Relaxed surfaces of WTi4C5 (C2/m)

Miller indices refer to the conventional cell with roughly a = 10.2 Å, b = 3.1 Å, c = 7.5 Å, beta = 119.5°. A slab's termination, or an adsorbate's site, needn't be the most stable one. Unless it was free, the lattice is the bulk crystal's, which may come from another functional.

A (101) slab (25 C, 20 Ti and 5 W atoms), relaxed in r2SCAN:
50
Lattice="3.0596 0 0 0 15.3365 0 0 0 23.4254" pbc="T T F"
C 1.53 1.539 7.38
C 1.53 4.626 7.372
C 1.53 7.633 7.372
C 1.53 10.728 7.376
C 1.53 13.803 7.368
Ti 0 3.075 7.481
Ti 0 9.187 7.493
Ti 0 12.248 7.489
Ti 0 15.319 7.466
W 0 6.136 7.599
C 0 3.059 9.534
C 0 6.127 9.53
C 0 9.201 9.535
C 0 12.262 9.545
C 0 15.323 9.523
W 1.53 1.517 9.594
Ti 1.53 4.52 9.63
Ti 1.53 10.737 9.572
Ti 1.53 13.815 9.559
Ti 1.53 7.718 9.65
C 1.53 1.515 11.699
Ti 0 3.053 11.72
C 1.53 4.595 11.713
Ti 0 6.137 11.706
C 1.53 7.675 11.727
Ti 0 9.23 11.726
C 1.53 10.738 11.719
W 0 12.264 11.713
C 1.53 13.789 11.707
Ti 0 15.298 11.7
Ti 1.53 1.473 13.775
Ti 1.53 4.671 13.796
W 1.53 7.674 13.831
C 0 3.063 13.895
C 0 6.132 13.892
C 0 9.204 13.902
Ti 1.53 10.712 13.866
C 0 12.265 13.881
Ti 1.53 13.79 13.853
C 0 15.326 13.89
W 0 3.055 15.827
Ti 0 0.003 15.933
Ti 0 6.115 15.944
Ti 0 12.279 15.936
C 1.53 7.652 16.046
Ti 0 9.208 15.959
C 1.53 13.799 16.05
C 1.53 1.558 16.053
C 1.53 4.564 16.054
C 1.53 10.724 16.058
